Relaxed structures from a DFT study of the reaction Si-H + H2O → Si-OH + H2 of one molecule with one Si-H bond in silicon-rich hydrogenated amorphous silicon nitride (SiN:H) with 13% H (modelled as Si52N56H16)

They can include metastable forms, forms that only their symmetry keeps from distorting, and reference structures, such as a clean host or a free molecule. Many lattices were held, and may come from another functional. Learned potentials proposed many of the starting structures, and made any amorphous part.

A cell of the film with the gas or its products, at a minimum along the reaction's path (18 H, 56 N, 1 O and 52 Si atoms), relaxed in r2SCAN+rVV10:
127
Lattice="10.9977 -0.0205 -0.093 -0.0211 11.4647 -0.0557 -0.0921 -0.0551 11.6884" pbc="T T T"
N 9.863 7.218 -0.085
N 7.221 10.78 -0.037
Si 2.024 4.732 0.141
N 1.185 1.146 0.295
Si 5.162 3.746 0.335
N 3.008 8.445 0.308
Si 8.851 11.148 0.368
Si 5.856 11.392 0.833
N 8.848 1.373 0.921
Si 7.423 5.657 0.891
Si 7.779 2.769 0.995
Si 8.81 8.207 0.96
Si 4.589 8.572 0.986
H 4.415 2.735 1.125
N 8.653 4.301 1.062
N 0.959 9.957 1.233
N 5.755 5.132 1.303
Si 1.558 8.311 1.271
N 9.285 9.821 1.583
N 4.913 10.16 1.645
N 3.007 4.827 1.683
Si 1.09 1.563 1.97
N 7.985 6.973 1.957
N 0.76 3.314 2.115
Si 10.143 4.143 2.142
Si 4.444 5.77 2.219
N 4.345 7.511 2.366
Si 10.761 10.264 2.358
N 6.883 2.618 2.536
N 10.862 0.521 2.557
Si 9.41 1.347 2.569
Si 6.625 0.94 2.88
N 10.27 5.699 2.863
N 1.613 7.743 2.895
Si 2.176 3.95 2.958
Si 4.275 10.918 3.093
N 9.49 2.949 3.186
N 8.23 0.482 3.411
Si 8.662 6.259 3.392
Si 2.713 1.133 3.6
Si 3.182 8.091 3.602
H -0.032 9.621 3.745
Si 7.91 3.298 3.786
Si 0.626 6.516 3.779
N 7.531 4.962 3.895
N 4.574 5.402 3.892
N 3.554 9.678 4.046
N 5.523 0.334 4.101
N 3.038 2.808 4.067
N 1.725 5.172 4.055
H 6.638 8.314 4.525
Si 6.021 5.118 4.787
N 8.927 7.178 4.811
Si 3.167 5.665 4.859
N 2.296 0.333 5.146
Si 8.459 0.775 5.073
N 2.995 7.305 5.136
H 0.594 4.539 5.229
N 7.926 2.427 5.293
H 9.873 0.628 5.445
N 5.531 3.612 5.52
Si 3.822 3.21 5.635
O 10.723 4.658 5.636
Si 7.403 7.591 5.574
Si 3.096 10.333 5.587
N 7.453 11.03 5.717
Si 5.854 0.08 5.813
Si 10.384 6.561 5.785
H 9.523 9.601 5.754
N 6.442 6.236 6.058
H -0.03 10.658 6.067
H 0.69 2.139 6.213
N 3.244 4.735 6.235
Si 1.845 1.269 6.545
Si 6.743 2.857 6.453
H 10.706 4.154 6.465
N 4.562 10.623 6.472
Si 2.252 7.666 6.65
N 2.096 9.367 6.634
Si 8.444 10.036 6.633
N 6.087 1.396 6.942
N 3.266 2.176 6.934
H 9.457 6.138 6.894
N 0.647 7.123 7.045
N 7.622 8.568 6.975
Si 0.676 10.218 7.255
N 7.105 4 7.711
Si 3.946 5.328 7.69
Si 6.264 5.554 7.669
N 3.31 6.946 7.821
N 1.455 0.205 7.865
N 8.905 11.026 7.991
H 8.257 0.31 8.217
H 7.989 3.962 8.214
N 10.717 9.29 8.337
Si 4.608 10.512 8.251
Si 6.932 8.337 8.5
Si 5.642 1.142 8.59
Si 3.687 2.467 8.633
Si 0.077 7.616 8.63
N 5.269 8.929 8.692
H 9.856 6.826 8.849
N 3.497 4.149 8.896
N 6.825 6.666 8.943
Si 4.027 7.77 9.147
Si 2.539 -0.048 9.207
Si 9.434 10.046 9.296
H 6.838 1.29 9.462
N 7.983 9.067 9.659
N 2.703 1.614 9.776
H 0.265 2.624 9.993
N 1.067 7.52 10.059
N 4.513 6.363 10.155
N 1.801 10.351 10.302
Si 2.357 8.683 10.384
H 6.738 2.844 10.493
Si 3.737 4.853 10.458
Si 6.157 6.599 10.639
H 9.262 7.054 10.722
Si 1.485 2.361 10.827
N 9.97 10.785 10.791
Si 7.231 9.068 11.238
N 6.508 2.889 11.479
N 5.772 8.177 11.483
Si 0.671 10.902 11.485
H 4.906 0.574 11.604
Si 0.455 6.776 11.555

A cell of the film with the gas or its products, at a minimum along the reaction's path (18 H, 56 N, 1 O and 52 Si atoms), relaxed in r2SCAN+rVV10:
127
Lattice="10.9977 -0.0205 -0.093 -0.0211 11.4647 -0.0557 -0.0921 -0.0551 11.6884" pbc="T T T"
N 7.243 10.785 -0.077
Si 2.05 4.73 0.069
N 1.211 1.152 0.232
N 3.014 8.446 0.218
Si 5.194 3.761 0.274
Si 8.872 11.161 0.32
Si 5.872 11.406 0.776
N 8.873 1.386 0.872
Si 7.804 2.783 0.947
Si 7.456 5.674 0.867
Si 8.832 8.212 0.921
Si 4.591 8.584 0.912
N 8.682 4.312 1.027
H 4.461 2.735 1.055
N 5.786 5.146 1.25
Si 1.57 8.322 1.185
N 0.981 9.969 1.163
N 9.314 9.826 1.529
N 3.054 4.807 1.597
N 4.916 10.172 1.576
Si 1.114 1.57 1.905
N 0.787 3.319 2.049
N 8.029 6.988 1.952
Si 10.174 4.137 2.098
Si 4.468 5.776 2.158
N 4.351 7.521 2.292
Si 10.791 10.273 2.297
N 10.887 0.528 2.496
Si 9.434 1.353 2.521
N 6.913 2.632 2.488
Si 6.643 0.953 2.826
N 10.303 5.699 2.808
N 1.629 7.76 2.808
Si 2.216 3.942 2.888
Si 4.29 10.929 3.029
N 9.522 2.951 3.148
N 8.248 0.485 3.354
Si 8.709 6.25 3.383
Si 2.736 1.141 3.536
Si 3.196 8.104 3.53
Si 0.71 6.476 3.645
Si 7.942 3.306 3.746
H 0.004 9.631 3.684
N 4.618 5.429 3.834
N 7.565 4.973 3.855
N 1.806 5.195 3.934
N 5.539 0.342 4.04
N 3.08 2.81 3.995
N 3.566 9.688 3.981
H 6.752 8.283 4.454
Si 6.051 5.131 4.739
Si 3.197 5.676 4.786
N 9.005 7.151 4.86
Si 8.471 0.776 5.018
N 2.309 0.346 5.082
N 3.003 7.319 5.067
N 7.934 2.421 5.239
H 9.883 0.626 5.392
N 5.553 3.625 5.465
Si 10.564 6.591 5.543
Si 3.108 10.348 5.523
Si 3.843 3.22 5.568
Si 7.456 7.586 5.558
H 9.534 9.616 5.71
N 7.461 11.028 5.657
Si 5.867 0.09 5.754
O 10.13 5.051 5.984
N 6.473 6.246 6.015
H -0.018 10.674 5.994
H 0.707 2.173 6.139
N 3.265 4.746 6.162
H 10.858 4.479 6.264
Si 6.76 2.866 6.402
N 4.574 10.629 6.409
Si 1.853 1.295 6.474
Si 2.254 7.684 6.573
N 2.105 9.383 6.572
Si 8.455 10.053 6.587
N 6.103 1.401 6.886
N 3.286 2.185 6.866
N 0.607 7.175 6.939
N 7.649 8.578 6.944
Si 0.684 10.243 7.186
Si 3.952 5.335 7.62
Si 6.275 5.557 7.623
N 7.112 4.004 7.666
N 1.466 0.225 7.795
N 3.286 6.946 7.757
N 8.902 11.05 7.943
H 8.028 3.996 8.111
H 8.258 0.339 8.164
Si 4.618 10.516 8.186
N 10.715 9.321 8.268
Si 5.657 1.144 8.533
Si 0.043 7.645 8.538
Si 6.941 8.344 8.461
Si 3.708 2.47 8.565
N 5.273 8.927 8.627
H 9.801 6.855 8.679
N 3.521 4.153 8.829
N 6.846 6.671 8.896
Si 2.551 -0.039 9.135
Si 4.027 7.77 9.076
Si 9.437 10.071 9.243
H 6.846 1.285 9.415
H 9.668 4.465 9.461
N 7.994 9.08 9.616
N 2.729 1.615 9.712
H 0.291 2.595 9.916
N 1.038 7.52 9.963
H 9.287 4.433 10.104
N 4.529 6.374 10.089
N 1.803 10.356 10.225
Si 2.346 8.684 10.296
H 6.792 2.886 10.437
Si 3.763 4.857 10.389
Si 6.173 6.609 10.591
H 9.246 7.026 10.683
N 9.984 10.8 10.737
Si 1.506 2.361 10.756
Si 7.249 9.073 11.199
N 6.545 2.91 11.42
N 5.787 8.188 11.427
Si 0.688 10.915 11.418
H 4.934 0.59 11.539
Si 0.46 6.776 11.479
N 9.775 7.155 11.551

A cell of the film after the reaction, with the volatile product taken out (16 H, 56 N, 1 O and 52 Si atoms), relaxed in r2SCAN+rVV10:
125
Lattice="10.9977 -0.0205 -0.093 -0.0211 11.4647 -0.0557 -0.0921 -0.0551 11.6884" pbc="T T T"
N 7.242 10.785 -0.077
Si 2.054 4.73 0.073
N 1.204 1.153 0.232
N 3.015 8.448 0.221
Si 5.196 3.76 0.275
Si 8.871 11.16 0.321
Si 5.872 11.405 0.778
N 8.873 1.383 0.874
Si 7.806 2.782 0.946
Si 7.46 5.672 0.863
Si 8.831 8.212 0.922
Si 4.593 8.583 0.914
N 8.685 4.311 1.022
H 4.461 2.735 1.057
N 5.789 5.145 1.249
Si 1.571 8.322 1.187
N 0.979 9.968 1.164
N 9.312 9.827 1.531
N 3.056 4.806 1.6
N 4.918 10.171 1.578
Si 1.112 1.569 1.906
N 0.787 3.319 2.05
N 8.03 6.986 1.951
Si 10.174 4.136 2.098
Si 4.471 5.775 2.159
N 4.352 7.52 2.293
Si 10.79 10.272 2.299
N 10.887 0.527 2.5
Si 9.433 1.352 2.523
N 6.914 2.632 2.488
Si 6.643 0.954 2.828
N 10.304 5.698 2.81
N 1.63 7.759 2.81
Si 2.216 3.942 2.889
Si 4.291 10.928 3.031
N 9.522 2.951 3.148
N 8.248 0.484 3.357
Si 8.71 6.25 3.383
Si 2.735 1.139 3.536
Si 3.197 8.103 3.531
Si 0.71 6.475 3.646
Si 7.943 3.305 3.747
H 0.003 9.628 3.685
N 4.619 5.427 3.834
N 7.566 4.973 3.857
N 1.806 5.195 3.936
N 5.538 0.343 4.043
N 3.08 2.809 3.997
N 3.567 9.686 3.983
H 6.749 8.284 4.454
Si 6.052 5.13 4.74
Si 3.197 5.675 4.786
N 9.004 7.154 4.858
Si 8.47 0.776 5.021
N 2.307 0.343 5.081
N 3.005 7.317 5.068
N 7.934 2.421 5.241
H 9.882 0.624 5.396
N 5.553 3.625 5.468
Si 10.563 6.595 5.545
Si 3.108 10.347 5.524
Si 3.841 3.218 5.57
Si 7.455 7.587 5.558
H 9.527 9.616 5.706
N 7.458 11.031 5.662
Si 5.865 0.093 5.757
O 10.12 5.06 5.996
N 6.473 6.247 6.015
H -0.02 10.66 5.991
H 0.702 2.17 6.135
N 3.265 4.746 6.163
H 10.841 4.499 6.316
Si 6.762 2.867 6.404
N 4.572 10.632 6.411
Si 1.848 1.292 6.473
Si 2.257 7.682 6.574
N 2.107 9.38 6.574
Si 8.453 10.053 6.588
N 6.101 1.404 6.891
N 3.28 2.184 6.866
N 0.611 7.173 6.939
N 7.647 8.578 6.944
Si 0.682 10.235 7.186
Si 3.954 5.333 7.621
Si 6.278 5.557 7.623
N 7.123 4.007 7.667
N 1.458 0.221 7.793
N 3.289 6.944 7.758
N 8.905 11.047 7.944
H 8.059 4.016 8.071
H 8.264 0.339 8.165
Si 4.614 10.518 8.188
N 10.711 9.31 8.269
Si 5.652 1.146 8.537
Si 0.047 7.636 8.542
Si 6.939 8.345 8.461
Si 3.699 2.47 8.565
N 5.271 8.928 8.628
H 9.815 6.826 8.689
N 3.521 4.154 8.829
N 6.846 6.671 8.896
Si 2.542 -0.038 9.134
Si 4.027 7.77 9.078
Si 9.437 10.066 9.244
H 6.839 1.287 9.42
N 7.993 9.078 9.617
N 2.71 1.62 9.708
H 0.271 2.632 9.938
N 1.043 7.519 9.966
N 4.529 6.374 10.09
N 1.8 10.356 10.226
Si 2.348 8.685 10.298
H 6.795 2.892 10.438
Si 3.764 4.857 10.39
Si 6.173 6.608 10.593
H 9.246 7.035 10.684
N 9.982 10.797 10.737
Si 1.497 2.369 10.761
Si 7.248 9.073 11.2
N 6.546 2.906 11.421
N 5.786 8.187 11.428
Si 0.685 10.914 11.419
H 4.932 0.589 11.541
Si 0.461 6.776 11.481
N 9.776 7.161 11.55

A cell of the film with the gas or its products, at a minimum along the reaction's path (18 H, 56 N, 1 O and 52 Si atoms), relaxed in r2SCAN+rVV10:
127
Lattice="11.4863 -0.1544 0.0192 -0.1547 11.3908 0.1011 0.0189 0.1016 11.1727" pbc="T T T"
N 4.764 5.596 0.216
Si 7.387 6.919 0.162
Si 5.032 3.842 0.432
Si 2.106 3.24 0.542
H 7.675 5.572 0.681
N 8.946 10.481 0.762
N 1.522 1.645 0.936
Si 0.841 10.055 0.884
H 4.217 10.322 0.915
N -0.06 6.689 1.011
Si 4.732 7.15 1.069
Si 9.415 8.911 1.241
N 6.366 7.609 1.406
N 7.9 1.529 1.482
Si 10.424 5.226 1.704
N 11.077 9.015 1.667
Si 7.97 11.25 1.966
N 4.759 3.433 2.094
N 2.024 3.945 2.077
N 6.525 10.316 2.212
Si 4.848 10.787 2.173
Si 0.36 7.763 2.3
N 1.761 10.66 2.269
H 7.443 3.829 2.527
H 8.22 5.433 2.541
Si 1.786 0.949 2.584
Si 4.805 1.739 2.703
N 2.004 8.005 2.735
N 8.643 8.445 2.699
Si 6.933 8.682 2.663
N 9.154 5.724 2.818
Si 7.726 2.441 2.927
Si 0.51 4.176 2.892
Si 3.497 4.456 2.855
Si 3.397 6.883 2.871
H 8.713 11.207 3.236
N 3.248 1.412 3.532
Si 2.298 9.589 3.493
N 4.045 9.869 3.522
N 6.281 1.8 3.646
Si 9.338 7.193 3.707
N 11.06 7.195 3.762
N 0.51 1.039 3.862
N 9.138 2.295 3.908
Si 10.907 2.305 4.036
N 6.413 8.476 4.292
N 1.146 4.919 4.352
N 4.048 7.257 4.427
H 6.736 5.986 4.641
Si 4.788 8.826 4.664
H 8.884 2.635 4.84
Si 2.688 4.036 4.928
Si 0.413 6.385 4.884
N 1.395 9.892 5.038
Si 6.339 1.112 5.187
Si 0.863 0.071 5.307
Si 3.236 1.744 5.287
H 6.192 4.734 5.251
N 8.718 7.406 5.325
H 6.496 11.047 5.277
Si 7.025 7.256 5.372
O 5.722 3.963 5.613
N 10.969 2.817 5.719
N 1.63 7.266 5.668
H 7.452 1.739 5.928
Si 3.275 6.709 5.853
N 4.808 1.333 5.951
N 10.684 5.862 6.066
H 5.085 4.352 6.243
N 3.167 5.028 6.227
N 2.101 0.853 6.279
N 10.95 -0.058 6.433
Si 1.144 8.722 6.37
N 4.617 9.168 6.361
Si 11.233 4.329 6.646
Si 9.837 7.266 6.651
H 4.974 10.066 6.682
N 10.924 8.598 6.841
Si 10.781 1.603 6.912
N 6.409 7.154 7.016
Si 4.73 7.686 7.282
Si 1.887 5.131 7.414
H 7.721 0.012 7.601
Si 5.01 1.367 7.672
H 8.388 4.331 7.745
H 10.37 4.188 7.82
Si 10.78 10.064 7.821
Si 2.025 1.315 7.986
N 9.501 1.912 8.039
N 1.927 8.727 7.98
N 0.528 2.153 8.063
N 3.571 2.112 8.224
N 6.452 2.198 8.193
N 7.605 4.763 8.231
N 9.01 7.249 8.198
Si 7.458 6.49 8.281
H 4.991 11.363 8.269
Si 7.918 1.262 8.359
Si 2.326 7.1 8.575
N 2.146 4.242 8.855
N 4.956 4.559 8.887
N 4.079 7.258 8.878
Si 6.451 3.732 8.975
Si 1.268 9.929 9.085
Si 10.783 2.261 9.247
Si 3.606 3.51 9.201
N 9.591 9.955 9.172
N 1.91 0.193 9.366
Si 9.648 8.172 9.585
Si 5.036 6.113 9.729
N 6.645 6.789 9.767
N 1.261 6.46 9.865
N 8.107 0.985 10.049
N 10.995 3.776 10.015
Si 1.089 4.703 10.124
H 9.013 5.309 10.24
N 10.813 0.96 10.364
Si 9.295 11.257 10.402
Si 0.241 7.599 10.613
N 6.511 3.367 10.746
N 1.183 9.11 10.661
Si 0.935 0.67 10.837
N 3.655 3.208 10.889
Si 9.591 4.176 10.995
Si 7.912 2.377 11.122
N 8.806 7.996 11.1
H 4.156 8.154 11.228

A cell of the film with the gas or its products, at a minimum along the reaction's path (18 H, 56 N, 1 O and 52 Si atoms), relaxed in r2SCAN+rVV10:
127
Lattice="11.4863 -0.1544 0.0192 -0.1547 11.3908 0.1011 0.0189 0.1016 11.1727" pbc="T T T"
N 4.719 5.613 0.221
Si 7.336 6.94 0.17
Si 4.991 3.862 0.432
Si 2.067 3.247 0.538
H 7.623 5.584 0.666
N 8.898 10.488 0.762
N 1.487 1.649 0.93
Si 0.797 10.057 0.883
H 4.169 10.339 0.91
N 11.376 6.542 1.032
Si 4.685 7.166 1.076
Si 9.367 8.92 1.248
N 6.32 7.616 1.422
N 7.843 1.526 1.484
Si 10.379 5.23 1.705
N 11.029 9.025 1.67
Si 7.919 11.254 1.966
N 4.72 3.454 2.091
N 1.985 3.958 2.07
N 6.475 10.32 2.213
Si 4.799 10.795 2.171
Si 0.305 7.77 2.303
N 1.719 10.664 2.264
H 7.431 3.83 2.526
H 8.167 5.45 2.506
Si 1.749 0.952 2.578
Si 4.769 1.756 2.689
N 1.948 8.01 2.735
N 8.595 8.453 2.708
Si 6.884 8.691 2.676
Si 3.453 4.474 2.847
N 9.098 5.729 2.805
Si 7.709 2.444 2.934
Si 0.468 4.175 2.888
Si 3.345 6.898 2.873
H 8.66 11.208 3.238
N 3.211 1.425 3.52
Si 2.248 9.592 3.491
N 3.993 9.875 3.515
N 6.239 1.834 3.639
Si 9.279 7.19 3.708
N 11.001 7.2 3.764
N 0.482 1.037 3.86
N 9.131 2.282 3.884
Si 10.876 2.297 4.03
N 1.101 4.938 4.337
N 6.361 8.484 4.302
N 3.992 7.278 4.426
H 8.869 2.789 4.748
H 6.536 5.979 4.694
Si 4.734 8.843 4.669
Si 2.627 4.059 4.924
Si 0.365 6.396 4.883
H 7.392 4.668 5.037
N 1.35 9.893 5.037
Si 6.245 1.049 5.13
H 6.15 10.964 5.113
Si 0.83 0.074 5.307
Si 3.17 1.786 5.267
N 8.641 7.363 5.324
Si 6.941 7.244 5.378
O 7.631 3.882 5.555
N 10.952 2.818 5.711
N 1.584 7.27 5.665
H 7.441 1.414 5.899
N 4.777 1.51 5.919
Si 3.232 6.709 5.851
N 10.644 5.868 6.068
N 3.134 5.031 6.219
N 2.08 0.856 6.275
N 10.917 -0.052 6.43
Si 1.09 8.722 6.365
N 4.554 9.179 6.369
H 7.432 4.133 6.483
Si 11.188 4.33 6.634
Si 9.779 7.26 6.648
H 4.918 10.069 6.702
N 10.862 8.6 6.831
Si 10.747 1.61 6.904
N 6.347 7.175 7.033
Si 4.665 7.696 7.288
Si 1.849 5.129 7.402
H 7.678 0.004 7.638
Si 4.983 1.439 7.632
H 10.333 4.187 7.815
Si 10.731 10.066 7.816
H 5.137 0.019 8.048
Si 1.996 1.317 7.985
N 9.468 1.913 8.037
N 1.868 8.725 7.977
N 0.496 2.152 8.061
H 8.525 4.469 8.146
N 3.538 2.121 8.236
N 6.436 2.239 8.171
N 7.557 4.792 8.217
N 8.96 7.254 8.205
Si 7.391 6.539 8.295
Si 7.884 1.272 8.357
Si 2.267 7.098 8.57
N 2.107 4.251 8.852
N 4.926 4.579 8.896
N 4.017 7.267 8.883
Si 6.414 3.751 8.999
Si 1.217 9.93 9.082
Si 10.75 2.255 9.243
Si 3.57 3.528 9.198
N 9.543 9.961 9.171
N 1.872 0.191 9.361
Si 9.602 8.182 9.59
Si 4.985 6.136 9.737
N 6.584 6.838 9.779
N 1.203 6.461 9.861
N 8.066 0.998 10.049
N 10.952 3.772 10.012
Si 1.045 4.705 10.118
H 8.957 5.29 10.242
N 10.774 0.959 10.364
Si 9.251 11.263 10.402
Si 0.191 7.602 10.614
N 1.133 9.111 10.66
Si 0.899 0.671 10.833
N 6.476 3.378 10.754
N 3.618 3.224 10.887
Si 9.555 4.167 11.004
Si 7.872 2.377 11.132
N 8.761 8.005 11.106
H 4.12 8.171 11.229

A cell of the film with the gas or its products, at a minimum along the reaction's path (18 H, 56 N, 1 O and 52 Si atoms), relaxed in r2SCAN+rVV10:
127
Lattice="11.4863 -0.1544 0.0192 -0.1547 11.3908 0.1011 0.0189 0.1016 11.1727" pbc="T T T"
N 4.717 5.567 0.217
Si 7.354 6.858 0.17
Si 4.992 3.819 0.45
Si 2.06 3.208 0.559
H 7.644 5.509 0.685
N 8.888 10.418 0.725
N 1.476 1.612 0.944
Si 0.799 10.022 0.898
H 4.125 10.405 0.945
N 11.392 6.506 1.034
Si 4.698 7.115 1.075
Si 9.373 8.86 1.236
N 6.338 7.536 1.424
N 7.749 1.425 1.46
Si 10.382 5.202 1.697
N 11.031 8.985 1.675
Si 7.887 11.16 1.915
N 4.734 3.424 2.114
N 1.977 3.901 2.099
N 6.456 10.235 2.178
Si 4.81 10.772 2.207
Si 0.32 7.735 2.307
N 1.72 10.63 2.282
H 7.789 3.727 2.546
H 8.184 5.436 2.546
Si 1.779 0.922 2.591
Si 4.83 1.723 2.734
N 1.964 7.976 2.74
N 8.6 8.405 2.698
Si 6.888 8.624 2.673
N 9.126 5.705 2.816
Si 7.795 2.318 2.934
Si 0.456 4.158 2.897
Si 3.457 4.431 2.862
Si 3.36 6.858 2.875
H 8.634 11.061 3.172
N 3.245 1.394 3.532
Si 2.261 9.558 3.503
N 4.004 9.843 3.531
N 6.3 1.875 3.704
Si 9.302 7.168 3.719
N 9.206 1.918 3.842
N 11.025 7.176 3.773
N 0.542 1.024 3.895
Si 10.905 2.258 4.057
N 1.097 4.91 4.349
N 6.387 8.479 4.314
H 8.975 1.125 4.449
N 4.015 7.241 4.426
H 6.642 5.956 4.649
Si 4.758 8.805 4.671
Si 2.604 4.027 4.923
Si 0.381 6.375 4.895
N 1.369 9.858 5.052
Si 0.856 0.039 5.326
Si 3.149 1.754 5.277
Si 6.123 2.379 5.318
H 8.733 4.158 5.296
N 8.678 7.367 5.331
O 5.82 3.979 5.427
Si 6.975 7.199 5.363
H 8.056 4.427 5.455
N 10.962 2.796 5.727
N 1.61 7.237 5.677
N 4.76 1.546 5.947
H 7.411 2.017 5.923
Si 3.258 6.682 5.854
H 5.144 4.317 6.042
N 10.675 5.846 6.088
N 3.162 4.992 6.218
N 2.103 0.806 6.308
N 10.922 -0.077 6.428
Si 1.114 8.688 6.381
N 4.592 9.152 6.369
Si 11.217 4.307 6.655
Si 9.799 7.235 6.654
H 4.986 10.039 6.683
N 10.888 8.569 6.84
Si 10.759 1.586 6.918
N 6.378 7.132 7.027
Si 4.707 7.665 7.288
Si 1.879 5.094 7.418
H 7.69 0.038 7.502
Si 4.956 1.354 7.659
H 8.281 4.283 7.672
H 10.361 4.161 7.833
Si 10.744 10.031 7.816
Si 1.995 1.27 8.017
N 9.471 1.89 8.038
N 1.889 8.691 7.993
N 0.5 2.111 8.078
H 4.937 11.318 8.131
N 6.404 2.175 8.188
N 7.554 4.723 8.233
N 8.975 7.205 8.201
Si 7.885 1.244 8.333
N 3.533 2.048 8.299
Si 7.418 6.453 8.281
Si 2.297 7.065 8.581
N 2.111 4.204 8.866
N 4.906 4.52 8.9
N 4.049 7.231 8.884
Si 6.405 3.705 8.994
Si 1.224 9.891 9.097
Si 3.565 3.469 9.233
N 9.546 9.913 9.154
Si 10.748 2.222 9.255
N 1.863 0.147 9.387
Si 9.61 8.127 9.582
Si 4.997 6.079 9.732
N 6.612 6.737 9.775
N 1.222 6.425 9.865
N 8.054 0.935 10.019
N 10.959 3.73 10.032
Si 1.05 4.669 10.13
H 8.948 5.225 10.236
N 10.762 0.916 10.366
Si 9.247 11.209 10.378
Si 0.205 7.565 10.615
N 1.141 9.075 10.672
N 6.464 3.331 10.753
Si 0.885 0.633 10.851
N 3.613 3.179 10.921
Si 9.547 4.117 11.01
Si 7.845 2.31 11.122
N 8.773 7.935 11.1
H 4.143 8.141 11.239

A cell of the film after the reaction, with the volatile product taken out (16 H, 56 N, 1 O and 52 Si atoms), relaxed in r2SCAN+rVV10:
125
Lattice="11.4863 -0.1544 0.0192 -0.1547 11.3908 0.1011 0.0189 0.1016 11.1727" pbc="T T T"
N 4.7 5.581 0.21
Si 7.328 6.878 0.164
Si 4.976 3.833 0.441
Si 2.046 3.219 0.55
H 7.621 5.526 0.671
N 8.864 10.428 0.73
N 1.465 1.622 0.934
Si 0.78 10.034 0.896
H 4.117 10.392 0.936
N 11.359 6.524 1.034
Si 4.672 7.131 1.067
Si 9.349 8.872 1.237
N 6.311 7.556 1.413
N 7.749 1.441 1.453
Si 10.353 5.216 1.688
N 11.007 9.004 1.674
Si 7.872 11.178 1.925
N 4.719 3.437 2.104
N 1.958 3.909 2.093
N 6.439 10.252 2.191
Si 4.789 10.782 2.199
Si 0.288 7.752 2.307
N 1.699 10.645 2.28
H 7.721 3.753 2.49
Si 1.758 0.939 2.586
H 8.158 5.412 2.562
Si 4.808 1.732 2.729
N 1.933 7.993 2.735
N 8.574 8.411 2.695
Si 6.862 8.634 2.67
Si 3.438 4.447 2.85
N 9.098 5.705 2.814
Si 7.769 2.357 2.911
Si 0.432 4.168 2.884
Si 3.326 6.873 2.865
H 8.624 11.087 3.18
N 3.225 1.413 3.523
Si 2.238 9.572 3.501
N 3.981 9.854 3.526
N 6.286 1.861 3.667
Si 9.265 7.168 3.714
N 9.17 1.973 3.841
N 10.987 7.191 3.77
N 0.52 1.046 3.89
Si 10.875 2.281 4.054
N 1.068 4.931 4.328
N 6.35 8.455 4.301
N 3.97 7.251 4.421
H 8.918 1.215 4.484
H 6.568 5.907 4.695
Si 4.726 8.806 4.663
Si 2.577 4.06 4.916
Si 0.343 6.384 4.888
N 1.347 9.875 5.051
Si 0.849 0.062 5.321
Si 3.128 1.816 5.254
Si 6.298 2.145 5.334
N 8.628 7.354 5.324
Si 6.925 7.176 5.358
O 6.792 3.676 5.537
N 10.932 2.805 5.727
N 1.567 7.249 5.672
H 7.284 1.192 5.893
N 4.743 1.712 5.921
Si 3.217 6.689 5.851
N 10.625 5.846 6.071
N 3.108 5.012 6.217
N 2.103 0.838 6.293
N 10.915 -0.066 6.426
H 6.996 4.059 6.416
Si 1.077 8.7 6.374
N 4.566 9.163 6.36
Si 11.172 4.316 6.648
Si 9.759 7.24 6.643
H 4.987 10.039 6.672
N 10.848 8.577 6.831
Si 10.741 1.594 6.916
N 6.335 7.144 7.027
Si 4.665 7.676 7.282
Si 1.836 5.107 7.411
Si 4.935 1.411 7.616
H 7.529 11.355 7.711
H 10.32 4.173 7.832
Si 10.719 10.04 7.812
Si 1.983 1.284 8.008
N 9.452 1.887 8.037
H 8.466 4.383 8.012
N 1.855 8.699 7.986
H 4.914 11.359 8.016
N 0.484 2.121 8.075
N 7.513 4.733 8.14
N 6.409 2.182 8.16
N 8.945 7.208 8.2
Si 7.871 1.225 8.344
N 3.518 2.063 8.3
Si 7.377 6.486 8.271
Si 2.261 7.072 8.576
N 2.091 4.221 8.859
N 4.902 4.534 8.89
N 4.014 7.237 8.878
Si 6.391 3.708 8.984
Si 1.199 9.899 9.091
Si 3.549 3.492 9.219
N 9.525 9.922 9.156
Si 10.732 2.222 9.254
N 1.846 0.155 9.375
Si 9.587 8.138 9.579
Si 4.974 6.093 9.725
N 6.585 6.763 9.769
N 1.196 6.434 9.869
N 8.041 0.947 10.03
N 10.938 3.736 10.026
Si 1.029 4.677 10.126
H 8.906 5.209 10.205
N 10.748 0.919 10.366
Si 9.229 11.217 10.385
Si 0.179 7.576 10.614
N 6.455 3.34 10.737
N 1.114 9.086 10.668
Si 0.874 0.641 10.843
N 3.598 3.201 10.909
Si 9.526 4.124 11.002
Si 7.837 2.32 11.118
N 8.751 7.947 11.097
H 4.115 8.15 11.227
